Relaxed structures from a DFT study of P on Ga's site in Ga2O3 (C2/m); at a 4-fold site of Ga

They can include metastable forms, forms that only their symmetry keeps from distorting, and reference structures, such as a clean host or a free molecule. Many lattices were held, and may come from another functional. Learned potentials proposed many of the starting structures, and made any amorphous part.

A supercell with the defect (31 Ga, 48 O and 1 P atoms, charge +2), relaxed in HSE06:
80
Lattice="-7.5171 -1.5199 5.6388 -6.1283 7.5996 -0.0022 -4.7395 -7.5996 -5.6432" pbc="T T T"
O -8.834 -3.089 -5.315
Ga -6.914 -6.077 -4.563
Ga -6.927 -3.05 -4.605
O -5.019 -6.076 -4.266
O -11.159 -1.527 -4.269
Ga -4.049 -4.543 -3.994
Ga -10.159 -3.041 -3.992
Ga -10.176 -0.006 -3.981
O -7.29 -1.507 -3.453
O -7.299 -7.587 -3.414
O -7.285 -4.546 -3.448
O -9.717 -6.094 -2.216
O -9.699 -3.03 -2.217
O -3.655 -1.47 -2.194
O -9.743 0.003 -2.203
O -9.766 3.075 -2.211
Ga -6.826 -4.513 -1.678
Ga -12.935 -3.034 -1.652
Ga -6.892 -1.477 -1.68
P -6.854 1.521 -1.713
Ga -6.889 4.51 -1.672
Ga -12.967 0.013 -1.643
O -6.004 0.236 -1.456
O -5.995 2.802 -1.46
O -11.953 -4.562 -1.408
O -5.868 -2.968 -1.365
O -12.005 1.548 -1.354
O -11.978 -1.504 -1.339
Ga -10.051 -4.554 -1.076
Ga -3.954 -3.013 -1.05
Ga -10.062 -1.516 -1.054
Ga -10.102 1.535 -1.101
Ga -10.065 -7.612 -1.043
Ga -3.83 0.028 -1.029
O -8.009 1.535 -0.685
O -8.17 -4.544 -0.375
O -14.302 -3.065 -0.381
O -8.184 4.549 -0.356
O -8.169 -1.494 -0.345
O -14.295 -0.006 -0.288
O -2.001 -0.008 -0.336
O -4.101 -1.487 0.346
O -4.086 1.516 0.336
O -10.198 -6.101 0.375
O -10.215 -3.025 0.359
O -16.331 -1.517 0.38
O -10.165 0.055 0.363
O -10.175 2.994 0.355
Ga -8.327 -3.057 1.048
Ga -14.444 -1.581 0.976
Ga -14.445 1.569 0.979
Ga -8.331 -0.085 1.119
Ga -8.332 3.115 1.099
Ga -8.327 6.104 1.071
O -12.542 -4.541 1.349
O -6.415 -0.016 1.316
O -6.415 3.044 1.309
O -6.408 -3.06 1.368
O -12.567 -1.499 1.386
O -12.573 1.501 1.382
Ga -11.563 -3.022 1.649
Ga -11.543 0.005 1.638
Ga -5.443 1.513 1.649
Ga -11.557 3.014 1.634
Ga -5.427 -1.533 1.667
O -8.598 1.518 2.137
O -8.685 -4.589 2.2
O -8.678 -1.572 2.244
O -8.704 4.592 2.228
O -14.804 0 2.443
O -11.081 -0.005 3.421
O -11.148 2.973 3.424
O -11.115 6.057 3.446
Ga -8.177 1.504 3.948
Ga -8.174 -1.571 4.01
O -7.218 -0.027 4.246
O -13.362 4.469 4.276
Ga -11.342 1.484 4.604
Ga -11.451 4.517 4.57
O -9.506 1.507 5.264

A supercell with the defect (31 Ga, 48 O and 1 P atoms, charge +2), relaxed in PBEsol:
80
Lattice="-7.5171 -1.5199 5.6388 -6.1283 7.5996 -0.0022 -4.7395 -7.5996 -5.6432" pbc="T T T"
O -8.839 -3.086 -5.323
Ga -6.921 -6.078 -4.565
Ga -6.931 -3.05 -4.606
O -5.025 -6.077 -4.262
O -11.166 -1.529 -4.26
Ga -4.049 -4.544 -3.991
Ga -10.155 -3.042 -3.986
Ga -10.175 -0.007 -3.98
O -7.318 -4.547 -3.45
O -7.318 -1.506 -3.455
O -7.334 -7.588 -3.416
O -9.688 -6.093 -2.211
O -9.668 -3.029 -2.214
O -3.623 -1.476 -2.195
O -9.71 0.003 -2.205
O -9.734 3.072 -2.211
Ga -6.833 -4.514 -1.683
Ga -12.941 -3.034 -1.658
Ga -6.896 -1.479 -1.684
P -6.854 1.521 -1.71
Ga -6.891 4.513 -1.673
Ga -12.975 0.013 -1.648
O -5.99 0.228 -1.457
O -5.981 2.81 -1.459
O -11.95 -4.563 -1.418
O -5.864 -2.97 -1.373
O -12.004 1.547 -1.357
O -11.976 -1.503 -1.343
Ga -10.05 -4.553 -1.072
Ga -3.952 -3.016 -1.051
Ga -10.061 -1.515 -1.056
Ga -10.1 1.533 -1.103
Ga -10.064 -7.61 -1.042
Ga -3.836 0.026 -1.032
O -8.009 1.534 -0.66
O -8.166 -4.544 -0.364
O -14.299 -3.065 -0.372
O -8.165 -1.495 -0.336
O -14.293 -0.005 -0.278
O -2.001 -0.008 -0.327
O -8.18 4.55 -0.345
O -10.218 -3.027 0.348
O -4.106 -1.489 0.335
O -10.167 0.054 0.349
O -4.091 1.516 0.329
O -10.178 2.995 0.341
O -10.202 -6.102 0.367
O -16.335 -1.517 0.37
Ga -8.327 -3.055 1.049
Ga -14.445 -1.578 0.981
Ga -14.446 1.566 0.985
Ga -8.331 -0.08 1.116
Ga -8.332 3.112 1.097
Ga -8.332 6.102 1.071
O -6.416 -0.014 1.315
O -6.417 3.043 1.31
O -12.546 -4.541 1.35
O -6.41 -3.057 1.373
O -12.568 -1.499 1.396
O -12.574 1.503 1.393
Ga -11.537 0.005 1.639
Ga -11.551 3.017 1.636
Ga -11.558 -3.024 1.651
Ga -5.422 -1.53 1.672
Ga -5.438 1.514 1.657
O -8.629 1.518 2.135
O -8.712 -4.588 2.199
O -8.709 -1.57 2.24
O -8.739 4.59 2.225
O -14.822 0 2.437
O -11.053 -0.005 3.42
O -11.121 2.978 3.425
O -11.086 6.062 3.448
Ga -8.186 1.505 3.946
Ga -8.183 -1.57 4.005
O -7.217 -0.027 4.237
O -13.359 4.473 4.273
Ga -11.349 1.485 4.601
Ga -11.448 4.521 4.571
O -9.507 1.507 5.274

A supercell with the defect (31 Ga, 48 O and 1 P atoms, charge +2), relaxed in RPBE:
80
Lattice="-7.5171 -1.5199 5.6388 -6.1283 7.5996 -0.0022 -4.7395 -7.5996 -5.6432" pbc="T T T"
Ga -6.937 -6.08 -4.561
Ga -6.945 -3.051 -4.601
O -5.039 -6.079 -4.247
O -11.179 -1.533 -4.243
Ga -4.049 -4.546 -3.99
Ga -10.15 -3.043 -3.981
Ga -10.176 -0.01 -3.98
O -7.389 -7.59 -3.412
O -7.374 -4.548 -3.445
O -7.367 -1.506 -3.45
O -9.635 -6.092 -2.211
O -9.62 -3.029 -2.219
O -3.571 -1.483 -2.203
O -9.66 0.002 -2.215
O -9.684 3.068 -2.22
Ga -6.843 -4.515 -1.688
Ga -12.947 -3.035 -1.664
Ga -6.901 -1.482 -1.686
Ga -12.988 0.012 -1.652
P -6.846 1.521 -1.701
Ga -6.894 4.516 -1.673
O -5.973 0.228 -1.462
O -5.965 2.809 -1.463
O -11.942 -4.564 -1.434
O -5.856 -2.972 -1.389
O -11.972 -1.502 -1.354
O -12.001 1.545 -1.369
Ga -10.041 -4.553 -1.075
Ga -3.943 -3.021 -1.059
Ga -10.054 -1.515 -1.064
Ga -10.094 1.531 -1.115
Ga -10.057 -7.608 -1.046
Ga -3.836 0.023 -1.044
O -7.986 1.532 -0.634
O -14.29 -3.065 -0.361
O -8.155 -4.542 -0.349
O -8.154 -1.495 -0.325
O -14.284 -0.005 -0.262
O -1.995 -0.008 -0.317
O -8.17 4.551 -0.333
O -10.227 -3.028 0.335
O -4.121 -1.488 0.319
O -10.176 0.055 0.333
O -4.103 1.516 0.317
O -10.186 2.995 0.324
O -4.115 4.514 0.305
O -10.211 -6.103 0.361
O -16.346 -1.515 0.361
Ga -14.452 -1.575 0.994
Ga -14.452 1.565 1.001
Ga -8.335 -3.053 1.057
Ga -8.336 -0.074 1.117
Ga -8.339 3.107 1.1
Ga -8.347 6.1 1.077
O -6.422 -0.009 1.329
O -6.423 3.041 1.324
O -12.558 -4.542 1.362
O -6.417 -3.054 1.387
O -12.573 -1.501 1.414
O -12.578 1.507 1.412
Ga -11.53 0.006 1.638
Ga -11.541 3.022 1.635
Ga -11.551 -3.028 1.652
Ga -5.416 -1.527 1.677
Ga -5.426 1.515 1.666
O -8.68 1.519 2.14
O -8.761 -4.586 2.208
O -8.758 -1.566 2.244
O -8.792 4.586 2.229
O -14.844 0 2.453
O -11.005 -0.005 3.411
O -11.067 2.983 3.416
O -11.036 6.067 3.444
Ga -8.199 1.505 3.943
Ga -8.191 -1.568 4
O -7.211 -0.025 4.223
O -13.35 4.475 4.26
Ga -11.35 1.487 4.59
Ga -11.437 4.525 4.563
O -9.502 1.507 5.286

A supercell with the defect (31 Ga, 48 O and 1 P atoms, charge +2), relaxed in r2SCAN:
80
Lattice="-7.5171 -1.5199 5.6388 -6.1283 7.5996 -0.0022 -4.7395 -7.5996 -5.6432" pbc="T T T"
O -8.84 -3.087 -5.323
Ga -6.923 -6.078 -4.57
Ga -6.932 -3.05 -4.61
O -5.028 -6.078 -4.263
O -11.169 -1.53 -4.261
Ga -4.049 -4.544 -3.993
Ga -10.154 -3.041 -3.986
Ga -10.176 -0.008 -3.981
O -7.313 -4.547 -3.451
O -7.311 -1.507 -3.454
O -7.328 -7.587 -3.417
O -9.692 -6.094 -2.209
O -9.674 -3.031 -2.214
O -3.63 -1.474 -2.195
O -9.715 0.002 -2.206
O -9.739 3.072 -2.212
Ga -6.834 -4.515 -1.682
Ga -12.941 -3.033 -1.656
Ga -6.892 -1.478 -1.682
P -6.85 1.521 -1.71
Ga -6.887 4.513 -1.672
Ga -12.977 0.014 -1.646
O -5.994 0.235 -1.458
O -5.985 2.803 -1.46
O -11.948 -4.563 -1.416
O -5.862 -2.971 -1.372
O -12 1.546 -1.357
O -11.973 -1.502 -1.343
Ga -10.048 -4.555 -1.068
Ga -3.95 -3.016 -1.05
Ga -10.059 -1.516 -1.054
Ga -10.096 1.532 -1.102
Ga -10.064 -7.61 -1.037
Ga -3.84 0.025 -1.028
O -8.001 1.534 -0.671
O -8.166 -4.545 -0.364
O -14.301 -3.065 -0.372
O -8.164 -1.495 -0.338
O -14.294 -0.006 -0.277
O -2.004 -0.008 -0.328
O -8.181 4.551 -0.347
O -10.217 -3.026 0.349
O -4.108 -1.487 0.335
O -10.165 0.055 0.349
O -4.092 1.516 0.329
O -10.176 2.994 0.341
O -10.201 -6.102 0.369
O -16.335 -1.516 0.373
Ga -8.328 -3.056 1.046
Ga -14.447 -1.576 0.982
Ga -14.447 1.565 0.986
Ga -8.33 -0.081 1.11
Ga -8.332 3.114 1.092
Ga -8.335 6.103 1.068
O -6.418 -0.014 1.316
O -6.419 3.043 1.311
O -12.549 -4.541 1.35
O -6.412 -3.059 1.373
O -12.569 -1.499 1.394
O -12.574 1.501 1.392
Ga -11.557 -3.024 1.65
Ga -11.534 0.004 1.639
Ga -11.548 3.016 1.634
Ga -5.422 -1.531 1.673
Ga -5.436 1.514 1.658
O -8.622 1.519 2.132
O -8.706 -4.588 2.2
O -8.702 -1.57 2.239
O -8.733 4.591 2.225
O -14.811 0 2.446
O -11.06 -0.006 3.422
O -11.127 2.977 3.425
O -11.091 6.062 3.45
Ga -8.189 1.505 3.945
Ga -8.184 -1.569 4.006
O -7.216 -0.025 4.24
O -13.356 4.474 4.274
Ga -11.353 1.485 4.604
Ga -11.446 4.521 4.574
O -9.509 1.507 5.272
